Relaxed structures from a DFT study of SiFCH3 adsorbed on Ni-terminated δ-Ni2Si(100) (axes b < a < c)

They can include metastable forms and reference structures, such as a clean host or a free molecule. Learned potentials proposed many of the starting structures, and made any amorphous part.

A slab (CFH3Ni48Si25), relaxed in rev-vdW-DF2 with the first 32 atoms held:
78
Lattice="10.2355 0 0 -0.551 10.2207 0 0 0 22.5" pbc="T T F"
Ni 0.311 1.679 6
Ni 7.85 4.234 6
Ni 5.154 6.789 6
Ni 2.457 9.344 6
Ni 4.737 0.949 6.646
Ni 2.041 3.504 6.646
Ni 9.58 6.059 6.646
Ni 6.883 8.614 6.646
Si 9.008 0.055 6.872
Si 6.311 2.61 6.872
Si 3.615 5.165 6.872
Si 0.918 7.72 6.872
Si 2.542 1.332 7.232
Si -0.155 3.887 7.232
Si 7.384 6.443 7.232
Si 4.687 8.998 7.232
Ni 8.507 2.226 7.459
Ni 5.81 4.782 7.459
Ni 3.114 7.337 7.459
Ni 0.417 9.892 7.459
Ni 6.777 0.401 8.104
Ni 4.081 2.956 8.104
Ni 1.384 5.511 8.104
Ni 8.923 8.067 8.104
Ni 0.762 2.154 8.508
Ni 8.3 4.709 8.508
Ni 5.604 7.264 8.508
Ni 2.907 9.819 8.508
Ni 9.268 0.329 9.154
Ni 6.571 2.884 9.154
Ni 3.874 5.439 9.154
Ni 1.178 7.994 9.154
Si 4.991 1.224 9.338
Si 2.302 3.777 9.343
Si 9.842 6.329 9.335
Si 7.142 8.886 9.34
Si 8.734 2.47 9.787
Si 6.035 5.019 9.789
Si 3.343 7.575 9.783
Si 0.642 10.13 9.778
Ni 2.774 1.578 9.93
Ni 0.083 4.135 9.927
Ni 7.619 6.688 9.918
Ni 4.93 9.243 9.931
Ni 7.183 0.852 10.528
Ni 4.496 3.403 10.539
Ni 1.814 5.953 10.537
Ni 9.337 8.492 10.582
Ni 0.343 1.724 11.042
Ni 7.891 4.272 11.037
Ni 2.492 9.385 11.036
Ni 5.185 6.819 11.05
Ni 4.728 0.943 11.569
Ni 2.022 3.483 11.572
Ni 9.565 6.036 11.567
Ni 6.858 8.565 11.592
Si 8.975 0.041 12.044
Ni 8.464 2.217 12.245
Ni 5.789 4.745 12.229
Si 7.39 6.389 12.233
Ni 3.092 7.306 12.231
Si 0.866 7.64 12.21
Si 4.619 9.005 12.23
Ni 0.406 9.865 12.21
Si 2.528 1.32 12.257
Si 6.234 2.53 12.307
Si -0.17 3.868 12.259
Si 3.553 5.094 12.276
Ni 6.763 0.311 12.915
Ni 4.036 2.922 12.908
Ni 1.351 5.467 12.894
Ni 8.885 8.023 12.985
Si 6.999 8.856 14.108
H 9.521 8.154 14.687
F 5.997 7.862 14.924
C 8.611 8.689 15.126
H 8.995 9.671 15.429
H 8.353 8.073 15.999

A slab (CFH3Ni48Si25), relaxed in rev-vdW-DF2 with the first 32 atoms held:
78
Lattice="10.2355 0 0 -0.551 10.2207 0 0 0 22.5" pbc="T T F"
Ni 0.311 1.679 6
Ni 7.85 4.234 6
Ni 5.154 6.789 6
Ni 2.457 9.344 6
Ni 4.737 0.949 6.646
Ni 2.041 3.504 6.646
Ni 9.58 6.059 6.646
Ni 6.883 8.614 6.646
Si 9.008 0.055 6.872
Si 6.311 2.61 6.872
Si 3.615 5.165 6.872
Si 0.918 7.72 6.872
Si 2.542 1.332 7.232
Si -0.155 3.887 7.232
Si 7.384 6.443 7.232
Si 4.687 8.998 7.232
Ni 8.507 2.226 7.459
Ni 5.81 4.782 7.459
Ni 3.114 7.337 7.459
Ni 0.417 9.892 7.459
Ni 6.777 0.401 8.104
Ni 4.081 2.956 8.104
Ni 1.384 5.511 8.104
Ni 8.923 8.067 8.104
Ni 0.762 2.154 8.508
Ni 8.3 4.709 8.508
Ni 5.604 7.264 8.508
Ni 2.907 9.819 8.508
Ni 9.268 0.329 9.154
Ni 6.571 2.884 9.154
Ni 3.874 5.439 9.154
Ni 1.178 7.994 9.154
Si 2.301 3.779 9.344
Si 7.139 8.885 9.305
Si 4.995 1.222 9.356
Si 9.839 6.331 9.356
Si 8.733 2.466 9.791
Si 6.033 5.019 9.793
Si 3.339 7.572 9.793
Si 0.644 10.131 9.791
Ni 2.772 1.58 9.928
Ni 0.081 4.131 9.928
Ni 7.614 6.688 9.93
Ni 4.92 9.241 9.93
Ni 7.183 0.853 10.526
Ni 4.494 3.396 10.541
Ni 1.801 5.947 10.541
Ni 9.352 8.495 10.526
Ni 7.897 4.278 11.031
Ni 2.498 9.394 11.031
Ni 0.338 1.706 11.058
Ni 5.185 6.823 11.071
Ni 6.873 8.604 11.513
Ni 4.724 0.918 11.588
Ni 2.015 3.477 11.571
Ni 9.55 6.044 11.588
Si 8.988 0.034 12.155
Ni 8.449 2.217 12.236
Ni 5.788 4.731 12.221
Ni 3.064 7.312 12.221
Ni 0.411 9.834 12.236
Si 2.519 1.311 12.257
Si 6.222 2.509 12.312
Si -0.175 3.863 12.257
Si 3.551 5.098 12.272
Si 7.362 6.407 12.252
Si 0.821 7.625 12.313
Si 4.653 8.973 12.252
Ni 6.787 0.275 12.912
Ni 4.026 2.918 12.905
Ni 1.349 5.455 12.905
Ni 8.796 8.069 12.913
Si 7.297 9.052 14.364
H 5.608 7.268 14.8
C 6.229 7.926 15.424
F 8.122 9.922 15.472
H 6.873 7.308 16.069
H 5.575 8.536 16.067

A slab (CFH3Ni48Si25), relaxed in rev-vdW-DF2 with the first 32 atoms held:
78
Lattice="10.2355 0 0 -0.551 10.2207 0 0 0 22.5" pbc="T T F"
Ni 0.311 1.679 6
Ni 7.85 4.234 6
Ni 5.154 6.789 6
Ni 2.457 9.344 6
Ni 4.737 0.949 6.646
Ni 2.041 3.504 6.646
Ni 9.58 6.059 6.646
Ni 6.883 8.614 6.646
Si 9.008 0.055 6.872
Si 6.311 2.61 6.872
Si 3.615 5.165 6.872
Si 0.918 7.72 6.872
Si 2.542 1.332 7.232
Si -0.155 3.887 7.232
Si 7.384 6.443 7.232
Si 4.687 8.998 7.232
Ni 8.507 2.226 7.459
Ni 5.81 4.782 7.459
Ni 3.114 7.337 7.459
Ni 0.417 9.892 7.459
Ni 6.777 0.401 8.104
Ni 4.081 2.956 8.104
Ni 1.384 5.511 8.104
Ni 8.923 8.067 8.104
Ni 0.762 2.154 8.508
Ni 8.3 4.709 8.508
Ni 5.604 7.264 8.508
Ni 2.907 9.819 8.508
Ni 9.268 0.329 9.154
Ni 6.571 2.884 9.154
Ni 3.874 5.439 9.154
Ni 1.178 7.994 9.154
Si 4.992 1.222 9.348
Si 2.292 3.783 9.364
Si 9.845 6.326 9.364
Si 7.142 8.884 9.352
Si 8.749 2.481 9.752
Si 6.037 5.031 9.784
Si 3.345 7.58 9.789
Si 0.652 10.131 9.786
Ni 2.772 1.582 9.941
Ni 7.621 6.687 9.943
Ni 4.93 9.254 9.939
Ni 0.077 4.133 9.967
Ni 7.234 0.879 10.528
Ni 4.475 3.417 10.525
Ni 1.807 5.957 10.545
Ni 9.359 8.485 10.53
Ni 5.2 6.852 11.039
Ni 2.513 9.389 11.04
Ni 0.293 1.698 11.053
Ni 7.87 4.217 11.053
Ni 4.734 0.912 11.583
Ni 1.998 3.459 11.598
Ni 9.536 6.014 11.598
Ni 6.849 8.617 11.589
Si 6.24 2.57 12.106
Si 8.417 10.204 12.14
Ni 5.759 4.777 12.205
Ni 3.095 7.313 12.22
Ni 0.412 9.842 12.204
Si 2.525 1.305 12.271
Si -0.191 3.85 12.325
Si 3.522 5.086 12.291
Si 7.357 6.429 12.274
Si 0.848 7.625 12.283
Si 4.687 8.998 12.301
Ni 8.476 2.196 12.4
Ni 4.06 2.909 12.878
Ni 1.338 5.464 12.907
Ni 8.881 8.039 12.884
Ni 6.791 0.438 12.95
Si 7.898 1.668 14.504
H 6.414 3.535 15.199
F 8.999 0.883 15.404
C 7.142 2.886 15.707
H 7.94 3.509 16.143
H 6.641 2.349 16.527

A slab (CFH3Ni48Si25), relaxed in rev-vdW-DF2 with the first 32 atoms held:
78
Lattice="10.2355 0 0 -0.551 10.2207 0 0 0 22.5" pbc="T T F"
Ni 0.311 1.679 6
Ni 7.85 4.234 6
Ni 5.154 6.789 6
Ni 2.457 9.344 6
Ni 4.737 0.949 6.646
Ni 2.041 3.504 6.646
Ni 9.58 6.059 6.646
Ni 6.883 8.614 6.646
Si 9.008 0.055 6.872
Si 6.311 2.61 6.872
Si 3.615 5.165 6.872
Si 0.918 7.72 6.872
Si 2.542 1.332 7.232
Si -0.155 3.887 7.232
Si 7.384 6.443 7.232
Si 4.687 8.998 7.232
Ni 8.507 2.226 7.459
Ni 5.81 4.782 7.459
Ni 3.114 7.337 7.459
Ni 0.417 9.892 7.459
Ni 6.777 0.401 8.104
Ni 4.081 2.956 8.104
Ni 1.384 5.511 8.104
Ni 8.923 8.067 8.104
Ni 0.762 2.154 8.508
Ni 8.3 4.709 8.508
Ni 5.604 7.264 8.508
Ni 2.907 9.819 8.508
Ni 9.268 0.329 9.154
Ni 6.571 2.884 9.154
Ni 3.874 5.439 9.154
Ni 1.178 7.994 9.154
Si 2.301 3.779 9.343
Si 7.139 8.884 9.303
Si 4.995 1.222 9.357
Si 9.839 6.331 9.357
Si 8.733 2.466 9.791
Si 6.032 5.019 9.793
Si 3.339 7.572 9.793
Si 0.644 10.131 9.791
Ni 2.772 1.581 9.928
Ni 0.081 4.131 9.928
Ni 7.614 6.688 9.93
Ni 4.92 9.24 9.93
Ni 7.182 0.853 10.527
Ni 4.494 3.396 10.541
Ni 1.801 5.948 10.541
Ni 9.352 8.495 10.527
Ni 7.898 4.278 11.031
Ni 2.499 9.394 11.031
Ni 0.337 1.706 11.059
Ni 5.186 6.823 11.072
Ni 6.875 8.606 11.51
Ni 4.724 0.918 11.588
Ni 2.016 3.477 11.57
Ni 9.549 6.043 11.589
Si 8.988 0.034 12.162
Ni 8.449 2.217 12.236
Ni 5.789 4.73 12.22
Ni 3.064 7.313 12.221
Ni 0.411 9.833 12.236
Si 2.518 1.311 12.257
Si 6.221 2.507 12.313
Si -0.175 3.863 12.257
Si 3.552 5.099 12.273
Si 7.36 6.408 12.252
Si 0.821 7.625 12.312
Si 4.654 8.973 12.252
Ni 6.786 0.273 12.914
Ni 4.026 2.918 12.905
Ni 1.349 5.455 12.905
Ni 8.795 8.068 12.914
Si 7.293 9.047 14.367
H 5.609 7.252 14.82
C 6.233 7.917 15.434
F 8.121 9.914 15.474
H 6.886 7.304 16.075
H 5.583 8.526 16.081

A slab (CFH3Ni48Si25), relaxed in rev-vdW-DF2 with the first 32 atoms held:
78
Lattice="10.2355 0 0 -0.551 10.2207 0 0 0 22.5" pbc="T T F"
Ni 0.311 1.679 6
Ni 7.85 4.234 6
Ni 5.154 6.789 6
Ni 2.457 9.344 6
Ni 4.737 0.949 6.646
Ni 2.041 3.504 6.646
Ni 9.58 6.059 6.646
Ni 6.883 8.614 6.646
Si 9.008 0.055 6.872
Si 6.311 2.61 6.872
Si 3.615 5.165 6.872
Si 0.918 7.72 6.872
Si 2.542 1.332 7.232
Si -0.155 3.887 7.232
Si 7.384 6.443 7.232
Si 4.687 8.998 7.232
Ni 8.507 2.226 7.459
Ni 5.81 4.782 7.459
Ni 3.114 7.337 7.459
Ni 0.417 9.892 7.459
Ni 6.777 0.401 8.104
Ni 4.081 2.956 8.104
Ni 1.384 5.511 8.104
Ni 8.923 8.067 8.104
Ni 0.762 2.154 8.508
Ni 8.3 4.709 8.508
Ni 5.604 7.264 8.508
Ni 2.907 9.819 8.508
Ni 9.268 0.329 9.154
Ni 6.571 2.884 9.154
Ni 3.874 5.439 9.154
Ni 1.178 7.994 9.154
Si 4.998 1.222 9.345
Si 2.311 3.772 9.344
Si 9.827 6.33 9.283
Si 7.138 8.89 9.358
Si 8.731 2.462 9.79
Si 6.031 5.021 9.792
Si 3.346 7.57 9.788
Si 0.643 10.142 9.785
Ni 2.781 1.581 9.932
Ni 0.087 4.133 9.88
Ni 7.609 6.686 9.935
Ni 4.924 9.245 9.935
Ni 7.194 0.847 10.542
Ni 4.505 3.398 10.543
Ni 9.325 8.52 10.526
Ni 1.822 5.918 10.59
Ni 0.358 1.729 11.039
Ni 5.186 6.835 11.05
Ni 2.492 9.381 11.041
Ni 7.871 4.261 11.057
Ni 9.554 6.026 11.49
Ni 4.72 0.928 11.575
Ni 2.021 3.498 11.585
Ni 6.885 8.575 11.597
Si 0.886 7.696 11.959
Ni 8.489 2.179 12.23
Si -0.181 3.865 12.164
Ni 5.775 4.762 12.23
Ni 0.383 9.892 12.237
Si 2.533 1.318 12.262
Si 6.253 2.544 12.273
Si 3.534 5.093 12.31
Si 7.383 6.418 12.281
Ni 3.099 7.311 12.258
Si 4.677 8.981 12.259
Si 8.38 10.178 12.307
Ni 6.734 0.364 12.906
Ni 4.053 2.914 12.903
Ni 8.954 7.982 12.934
Ni 1.297 5.531 12.988
Si 0.235 7.24 14.351
H 1.204 4.749 14.612
C 0.561 5.535 15.142
F 1.055 8.231 15.346
H 9.854 5.012 15.353
H 1.122 5.728 16.067
